Relaxed crystal structures

YTh3 (Pm-3m), relaxed in r2SCAN:
{"group": "Pm-3m", "cell": {"a": 5.057}, "sites": [["Y", "1a", 0, 0, 0], ["Th", "3c", 0, 0.5, 0.5]]}
